Relaxed crystal structures

Ni2Pd (I41/amd), relaxed in r2SCAN:
{"group": "I4_1/amd", "origin": 2, "cell": {"a": 3.642, "c": 21.99}, "sites": [["Pd", "8e", 0, 0.25, 0.2943], ["Ni", "8e", 0, 0.25, 0.1249], ["Ni", "8e", 0, 0.25, 0.7945]]}
